Relaxed structures from a DFT study of ZrCl2 (R3m)

They can include metastable forms and reference structures, such as a clean host or a free molecule. Learned potentials proposed many of the starting structures, and made any amorphous part.

A crystal (2 Cl and 1 Zr atoms), relaxed in rev-vdW-DF2:
3
Lattice="-1.6941 2.9343 0 1.6941 2.9343 0 -1.6941 -0.9781 -6.481" pbc="T T T"
Cl -1.694 2.934 -4.767
Cl 0 3.912 -1.717
Zr 0 0 -0.001
